Relaxed structures: Fm-3m RbBr(100) on Fm-3m CaO(100)

1 cell of RbBr(100) on 2 of CaO(100), with [01-1] along [001]; the film is strained by −1.1% and −1.1% in the plane and +0.4% along its normal. The learned potential PET-MAD placed the film on the substrate, for up to three pairs of terminations. DFT then relaxed up to 6 Å on each side of the interface, with the rest of the substrate held and the rest of the film rigid, and the same atoms of each slab alone.

The interface (6 Br, 16 Ca, 16 O and 6 Rb atoms), relaxed in r2SCAN+rVV10:
44
Lattice="3.3892 3.3892 0 -3.3892 3.3892 0 0 0 50.4" pbc="T T F"
O -0.001 3.386 6.603
Ca -1.694 5.081 6.572
Ca 1.695 5.081 6.572
O -0.001 6.775 6.603
O 1.694 1.694 8.948
Ca -3.388 3.388 8.938
Ca 0.001 3.388 8.938
O 1.694 5.084 8.948
O 0 0 11.33
Ca -1.695 1.695 11.33
Ca 1.695 1.695 11.33
O 0 3.389 11.33
Ca 0 0 13.726
O -1.695 1.695 13.726
O 1.695 1.695 13.726
Ca 0 3.389 13.726
O 0 0 16.123
Ca -1.695 1.695 16.123
Ca 1.695 1.695 16.123
O 0 3.389 16.123
Ca 0 0 18.519
O -1.695 1.695 18.519
O 1.695 1.695 18.519
Ca 0 3.389 18.519
O -0.001 0.001 20.905
Ca -1.695 1.696 20.91
Ca 1.695 1.694 20.91
O 0.001 3.389 20.923
Ca 3.386 3.39 23.188
O -1.696 1.699 23.256
O -1.694 5.081 23.256
Ca 0.002 3.389 23.371
Rb -3.292 3.362 26.632
Br 0.088 3.364 26.619
Br -3.319 3.366 30.029
Rb 0.07 3.366 30.043
Rb -3.317 3.367 33.474
Br 0.073 3.367 33.474
Br -3.317 3.367 36.917
Rb 0.073 3.367 36.917
Rb -3.308 3.373 40.367
Br 0.08 3.374 40.36
Br -3.317 3.372 43.788
Rb 0.073 3.369 43.788

The strained slab of Fm-3m RbBr(100) alone (6 Br and 6 Rb atoms), relaxed in r2SCAN+rVV10:
12
Lattice="3.3892 3.3892 0 -3.3892 3.3892 0 0 0 30.24" pbc="T T F"
Rb -3.303 3.392 6.526
Br 0.085 3.389 6.527
Br -3.307 3.372 9.961
Rb 0.082 3.372 9.953
Rb -3.314 3.367 13.4
Br 0.075 3.367 13.4
Br -3.314 3.367 16.843
Rb 0.075 3.367 16.843
Rb -3.305 3.373 20.293
Br 0.083 3.374 20.286
Br -3.314 3.372 23.714
Rb 0.076 3.37 23.714
